Relaxed crystal structures

Nb4N3 (P-31m), relaxed in r2SCAN:
{"group": "P-31m", "cell": {"a": 5.17, "c": 11.009}, "sites": [["Nb", "6k", 0.3269, 0, 0.1175], ["Nb", "6k", 0.3427, 0, 0.3771], ["N", "1a", 0, 0, 0], ["N", "2d", "1/3", "2/3", 0.5], ["N", "2e", 0, 0, 0.2544], ["N", "4h", "1/3", "2/3", 0.2439]]}
